Relaxed structures: Pm-3m SrTl(110) on P-1 Te3SeO8(001)

4 cells of SrTl(110) on 3 of Te3SeO8(001), with [1-1-1] along [1-10]; the film is strained by +3.5% and −1.9% in the plane and −0.1% along its normal. The learned potential PET-MAD placed the film on the substrate, for up to three pairs of terminations. DFT then relaxed up to 6 Å on each side of the interface, with the rest of the substrate held and the rest of the film rigid, and the same atoms of each slab alone.

The interface (96 O, 12 Se, 20 Sr, 36 Te and 20 Tl atoms), relaxed in r2SCAN+rVV10:
184
Lattice="-2.4453 6.4616 0 -12.0144 -6.4616 0 0 0 48" pbc="T T F"
O -10.216 -5.478 6.518
O -7.841 0.984 6.518
O -3.021 0.984 6.518
Se -8.984 -4.33 6.788
Se -6.609 2.131 6.788
Se -1.789 2.131 6.788
O -9.867 -2.966 7.346
O -7.493 3.495 7.346
O -2.673 3.495 7.346
O -12.102 -1.418 7.918
O -7.282 -1.418 7.918
Te -13.696 -0.38 7.876
Te -8.876 -0.38 7.876
Te -4.056 -0.38 7.876
O -4.907 5.043 7.918
O -10.659 1.571 8.19
O -5.839 1.571 8.19
O -1.019 1.571 8.19
Te -11.114 -2.701 9.166
Te -6.294 -2.701 9.166
Te -3.919 3.761 9.166
O -10.731 -5.656 9.311
O -8.356 0.805 9.311
O -3.537 0.805 9.311
O -9.832 -1.298 9.426
O -5.012 -1.298 9.426
O -2.637 5.163 9.426
Te -11.636 1.003 10.52
Te -6.816 1.002 10.52
Te -1.996 1.003 10.52
O -9.677 -3.609 10.568
O -7.302 2.853 10.568
O -2.482 2.853 10.568
O -11.974 -1.753 10.738
O -7.154 -1.753 10.738
O -4.779 4.709 10.738
O -12.766 0.482 11.989
O -7.947 0.482 11.989
O -3.127 0.482 11.989
O -12.596 -4.151 12.111
O -7.776 -4.151 12.111
O -5.401 2.311 12.111
Te -13.102 -2.32 12.19
Te -8.282 -2.32 12.19
Te -5.907 4.142 12.19
O -10.102 0.017 13.277
O -5.282 0.017 13.277
O -0.463 0.017 13.277
O -11.564 -2.106 13.377
O -6.744 -2.106 13.377
O -4.37 4.356 13.377
Te -11.195 -5.07 13.545
Te -8.82 1.391 13.545
Te -4 1.391 13.545
O -9.254 -2.901 14.502
O -6.88 3.561 14.502
O -2.06 3.561 14.502
Te -11.047 -0.933 14.802
Te -6.227 -0.933 14.802
O -12.643 0.091 14.751
O -7.823 0.091 14.751
O -3.003 0.091 14.751
Te -3.852 5.529 14.802
O -12.44 -4.831 15.386
O -10.065 1.631 15.386
O -5.245 1.631 15.386
Se -8.517 -3.457 15.937
Se -6.142 3.005 15.937
Se -1.323 3.005 15.937
O -12.088 -2.301 16.181
O -7.268 -2.301 16.181
O -4.894 4.161 16.181
O -10.023 -0.713 17.69
O -5.203 -0.713 17.69
O -2.829 5.749 17.69
Se -13.594 0.443 17.934
Se -8.774 0.443 17.934
Se -3.954 0.443 17.934
O -12.046 -4.644 18.485
O -9.671 1.817 18.485
O -4.852 1.817 18.485
O -9.468 -3.105 19.12
Te -11.064 -2.081 19.069
Te -6.244 -2.081 19.069
O -7.094 3.357 19.12
O -2.274 3.357 19.12
Te -3.87 4.381 19.069
O -12.857 -0.113 19.369
O -8.037 -0.113 19.369
O -3.217 -0.113 19.369
Te -8.471 -4.405 20.325
Te -6.097 2.057 20.325
Te -1.277 2.057 20.325
O -10.547 -0.908 20.494
O -5.727 -0.908 20.494
O -3.352 5.554 20.494
O -12.009 -3.03 20.594
O -7.189 -3.03 20.594
O -4.814 3.431 20.594
Te -13.829 -0.694 21.68
Te -9.009 -0.694 21.68
Te -4.189 -0.694 21.68
O -11.89 -5.325 21.759
O -9.515 1.137 21.759
O -4.696 1.137 21.759
O -9.345 -3.495 21.882
O -6.97 2.966 21.882
O -2.15 2.966 21.882
O -7.465 0.579 23.084
O -2.613 0.557 23.126
O -12.491 0.355 23.218
O -2.957 5.171 23.174
O -10.05 -1.11 23.269
Te -3.303 2.335 23.267
Te -8.169 2.385 23.27
O -4.991 -1.022 23.364
Te -10.138 -4.177 23.491
O -7.36 -1.99 23.515
O -8.509 -4.431 24.304
Te -6.596 -0.653 24.486
O -6.642 2.679 24.529
O -12.311 -1.797 24.571
Te -1.35 -0.316 24.625
O -1.837 2.552 24.602
O -5.064 4.757 24.619
Te -10.986 -0.318 24.769
O -4.25 1.411 25.495
O -8.736 0.929 25.586
O -11.372 -4.752 25.774
Te -13.212 -2.749 25.949
O -10.085 -1.703 26.046
Te -6.057 3.668 26.032
O -2.658 4.953 26.037
O -5.12 -1.726 26.262
Te -8.254 -2.435 26.538
O -2.353 0.078 26.869
Se -3.694 1.136 27.062
Se -8.655 1.732 27.072
O -12.071 0.199 27.15
O -6.899 1.914 27.208
Se -11.1 -5.41 27.313
O -2.963 2.623 27.488
Sr -6.415 -0.349 28.248
O -8.827 0.512 28.238
O -10.698 -4.038 28.261
Sr -10.542 -1.32 28.395
Sr -3.664 4.92 28.411
Tl -4.251 -2.206 30.18
Tl -2.175 1.523 30.34
Sr -10.645 -4.786 30.53
Tl -13.057 -1.904 30.537
Tl -7.781 -2.391 30.797
Tl -4.271 3.123 32.142
Sr -10.465 -0.789 32.921
Tl -2.357 5.959 32.942
Sr -3.403 -0.331 32.974
Sr -7.821 2.51 32.984
Tl -6.728 -0.734 33.155
Tl -8.873 -3.96 33.269
Sr -13.039 -3.702 33.337
Sr -10.593 -5.331 35.945
Tl -11.816 -2.101 35.945
Sr -8.201 -2.1 35.945
Tl -4.586 -2.1 35.945
Tl -9.424 1.13 35.945
Sr -5.809 1.13 35.945
Tl -2.194 1.13 35.945
Sr -3.417 4.361 35.945
Sr -13.011 -3.715 38.751
Sr -10.619 -0.484 38.751
Sr -3.389 -0.484 38.751
Sr -8.227 2.747 38.751
Tl -9.396 -3.715 38.887
Tl -14.234 -0.484 38.887
Tl -7.004 -0.484 38.887
Tl -4.612 2.747 38.887
Tl -11.808 -2.105 41.555
Tl -4.578 -2.105 41.555
Tl -9.416 1.125 41.555
Tl -2.186 1.125 41.555
Sr -10.593 -5.339 41.705
Sr -8.201 -2.108 41.705
Sr -5.808 1.122 41.705
Sr -3.416 4.353 41.705

The strained slab of Pm-3m SrTl(110) alone (20 Sr and 20 Tl atoms), relaxed in r2SCAN+rVV10:
40
Lattice="-2.4453 6.4616 0 -12.0144 -6.4616 0 0 0 25.6" pbc="T T F"
Sr -8.413 -1.855 7.019
Sr -3.631 4.608 7.015
Sr -10.417 -5.335 7.131
Tl -4.864 -2.256 7.147
Tl -12.1 -2.25 7.149
Sr -5.628 1.12 7.13
Tl -9.238 1.527 7.182
Tl -2.008 1.529 7.188
Tl -9.174 -3.649 9.88
Tl -14.146 -0.531 9.85
Tl -6.913 -0.535 9.851
Tl -4.389 2.811 9.878
Sr -10.54 -0.446 10.012
Sr -3.309 -0.448 10.013
Sr -12.825 -3.718 10.123
Sr -8.038 2.739 10.12
Sr -10.487 -5.283 12.865
Tl -11.71 -2.053 12.865
Sr -8.095 -2.052 12.865
Tl -4.48 -2.053 12.865
Tl -9.318 1.178 12.865
Sr -5.703 1.178 12.865
Tl -2.088 1.178 12.865
Sr -3.31 4.409 12.865
Sr -12.905 -3.667 15.671
Sr -10.513 -0.436 15.671
Sr -3.283 -0.436 15.671
Sr -8.121 2.795 15.671
Tl -9.29 -3.667 15.806
Tl -14.128 -0.436 15.806
Tl -6.898 -0.436 15.806
Tl -4.506 2.795 15.806
Tl -11.702 -2.057 18.475
Tl -4.472 -2.057 18.475
Tl -9.31 1.173 18.475
Tl -2.08 1.173 18.475
Sr -10.487 -5.291 18.625
Sr -8.094 -2.061 18.625
Sr -5.702 1.17 18.625
Sr -3.31 4.401 18.625
